Relaxed surfaces of ZrGe (Pnma)

Miller indices refer to the conventional cell with roughly a = 7.1 Å, b = 3.9 Å, c = 5.4 Å. A slab's termination, or an adsorbate's site, needn't be the most stable one. Unless it was free, the lattice is the bulk crystal's, which may come from another functional.

A (210) slab with H added as an adsorbate (Ge32HZr32), relaxed in r2SCAN with the first 32 atoms held:
65
Lattice="-10.8165 0 0 -5.4082 -10.5732 0 0 0 23.7062" pbc="T T F"
Ge -11.646 -5.763 6.139
Ge -6.238 -5.763 6.139
Ge -7.283 -0.476 6.139
Ge -1.875 -0.476 6.139
Zr -12.815 -8.356 6.565
Zr -7.407 -8.356 6.565
Zr -11.522 -3.069 6.565
Zr -6.113 -3.069 6.565
Ge -10.034 -7.695 6.741
Ge -4.626 -7.695 6.741
Ge -8.895 -2.409 6.741
Ge -3.487 -2.409 6.741
Zr -15.522 -10.474 7.022
Zr -10.114 -10.474 7.022
Zr -8.815 -5.188 7.022
Zr -3.407 -5.188 7.022
Ge -11.575 -8.697 8.93
Ge -6.167 -8.697 8.93
Ge -7.354 -3.41 8.93
Ge -1.945 -3.41 8.93
Zr -11.525 -5.934 8.987
Zr -6.117 -5.934 8.987
Zr -7.404 -0.648 8.987
Zr -1.996 -0.648 8.987
Zr -14.22 -8.075 9.508
Zr -8.812 -8.075 9.508
Zr -10.117 -2.788 9.508
Zr -4.709 -2.788 9.508
Ge -8.968 -5.32 9.728
Ge -3.56 -5.32 9.728
Ge -9.96 -0.033 9.728
Ge -4.552 -0.033 9.728
Ge -12.666 -6.289 11.479
Ge -7.264 -6.292 11.468
Ge -6.253 -1.006 11.507
Ge -0.854 -1.002 11.48
Zr -11.511 -8.825 11.703
Zr -6.098 -8.82 11.688
Zr -7.42 -3.53 11.689
Zr -2.004 -3.531 11.705
Zr -10.112 -5.67 12.219
Zr -4.705 -5.673 12.211
Zr -8.827 -0.381 12.205
Zr -3.401 -0.382 12.233
Ge -14.274 -8.193 12.27
Ge -8.868 -8.194 12.264
Ge -10.061 -2.908 12.278
Ge -4.638 -2.907 12.274
Zr -12.82 -6.424 14.184
Zr -7.422 -6.428 14.172
Zr -0.696 -1.13 14.196
Zr -6.062 -1.176 14.253
Ge -7.274 -9.158 14.425
Ge -6.236 -3.98 14.372
Ge -12.713 -9.213 14.458
Ge -11.606 -3.914 14.462
Zr -10.084 -8.537 14.645
Zr -4.668 -8.526 14.643
Zr -8.822 -3.258 14.641
Zr -3.436 -3.211 14.644
Ge -9.988 -5.837 15.076
Ge -4.578 -5.831 15.072
Ge -8.93 -0.559 15.061
Ge -3.417 -0.446 15.107
H -4.829 -2.092 15.515

A (210) slab with H added as an adsorbate (Ge32HZr32), relaxed in r2SCAN with the first 32 atoms held:
65
Lattice="-10.8165 0 0 -5.4082 -10.5732 0 0 0 23.7062" pbc="T T F"
Ge -11.646 -5.763 6.139
Ge -6.238 -5.763 6.139
Ge -7.283 -0.476 6.139
Ge -1.875 -0.476 6.139
Zr -12.815 -8.356 6.565
Zr -7.407 -8.356 6.565
Zr -11.522 -3.069 6.565
Zr -6.113 -3.069 6.565
Ge -10.034 -7.695 6.741
Ge -4.626 -7.695 6.741
Ge -8.895 -2.409 6.741
Ge -3.487 -2.409 6.741
Zr -15.522 -10.474 7.022
Zr -10.114 -10.474 7.022
Zr -8.815 -5.188 7.022
Zr -3.407 -5.188 7.022
Ge -11.575 -8.697 8.93
Ge -6.167 -8.697 8.93
Ge -7.354 -3.41 8.93
Ge -1.945 -3.41 8.93
Zr -11.525 -5.934 8.987
Zr -6.117 -5.934 8.987
Zr -7.404 -0.648 8.987
Zr -1.996 -0.648 8.987
Zr -14.22 -8.075 9.508
Zr -8.812 -8.075 9.508
Zr -10.117 -2.788 9.508
Zr -4.709 -2.788 9.508
Ge -8.968 -5.32 9.728
Ge -3.56 -5.32 9.728
Ge -9.96 -0.033 9.728
Ge -4.552 -0.033 9.728
Ge -12.667 -6.286 11.469
Ge -7.253 -6.291 11.486
Ge -6.268 -1.01 11.474
Ge -0.86 -1.002 11.468
Zr -11.509 -8.822 11.676
Zr -6.115 -8.825 11.699
Zr -7.418 -3.537 11.703
Zr -2.008 -3.532 11.693
Zr -10.116 -5.673 12.224
Zr -4.698 -5.67 12.217
Zr -8.826 -0.383 12.243
Zr -3.418 -0.386 12.211
Ge -14.292 -8.203 12.27
Ge -8.875 -8.196 12.272
Ge -10.067 -2.91 12.286
Ge -4.655 -2.914 12.272
Zr -12.83 -6.425 14.168
Zr -7.425 -6.437 14.195
Zr -0.763 -1.173 14.165
Zr -6.133 -1.146 14.178
Ge -12.714 -9.19 14.321
Ge -7.327 -9.216 14.451
Ge -11.621 -3.938 14.466
Ge -6.205 -3.932 14.482
Zr -10.109 -8.55 14.637
Zr -3.429 -3.265 14.639
Zr -4.689 -8.592 14.673
Zr -8.844 -3.304 14.661
Ge -9.998 -5.868 15.074
Ge -4.596 -5.874 15.062
Ge -8.957 -0.643 15.098
Ge -3.558 -0.573 15.056
H -14.766 -9.942 16.103

A (210) slab with H added as an adsorbate (Ge32HZr32), relaxed in r2SCAN with the first 32 atoms held:
65
Lattice="-10.8165 0 0 -5.4082 -10.5732 0 0 0 23.7062" pbc="T T F"
Ge -11.646 -5.763 6.139
Ge -6.238 -5.763 6.139
Ge -7.283 -0.476 6.139
Ge -1.875 -0.476 6.139
Zr -12.815 -8.356 6.565
Zr -7.407 -8.356 6.565
Zr -11.522 -3.069 6.565
Zr -6.113 -3.069 6.565
Ge -10.034 -7.695 6.741
Ge -4.626 -7.695 6.741
Ge -8.895 -2.409 6.741
Ge -3.487 -2.409 6.741
Zr -15.522 -10.474 7.022
Zr -10.114 -10.474 7.022
Zr -8.815 -5.188 7.022
Zr -3.407 -5.188 7.022
Ge -11.575 -8.697 8.93
Ge -6.167 -8.697 8.93
Ge -7.354 -3.41 8.93
Ge -1.945 -3.41 8.93
Zr -11.525 -5.934 8.987
Zr -6.117 -5.934 8.987
Zr -7.404 -0.648 8.987
Zr -1.996 -0.648 8.987
Zr -14.22 -8.075 9.508
Zr -8.812 -8.075 9.508
Zr -10.117 -2.788 9.508
Zr -4.709 -2.788 9.508
Ge -8.968 -5.32 9.728
Ge -3.56 -5.32 9.728
Ge -9.96 -0.033 9.728
Ge -4.552 -0.033 9.728
Ge -12.671 -6.289 11.498
Ge -7.264 -6.294 11.466
Ge -6.26 -0.997 11.473
Ge -0.857 -1.01 11.481
Zr -11.514 -8.81 11.704
Zr -6.118 -8.825 11.703
Zr -7.401 -3.531 11.692
Zr -1.993 -3.548 11.714
Zr -10.107 -5.67 12.218
Zr -4.71 -5.673 12.209
Zr -8.83 -0.392 12.201
Zr -3.413 -0.384 12.216
Ge -14.285 -8.199 12.261
Ge -8.88 -8.191 12.308
Ge -10.048 -2.913 12.269
Ge -4.638 -2.914 12.273
Zr -12.77 -6.473 14.241
Zr -7.361 -6.434 14.169
Zr -6.106 -1.14 14.171
Zr -0.704 -1.136 14.188
Ge -12.794 -9.269 14.358
Ge -7.324 -9.201 14.473
Ge -11.584 -3.913 14.519
Ge -6.168 -3.917 14.453
Zr -4.693 -8.538 14.64
Zr -8.785 -3.211 14.624
Zr -3.398 -3.241 14.643
Zr -10.164 -8.472 14.687
Ge -9.842 -5.731 15.016
Ge -4.533 -5.842 15.061
Ge -8.961 -0.553 15.073
Ge -3.541 -0.533 15.065
H -11.603 -7.432 15.571
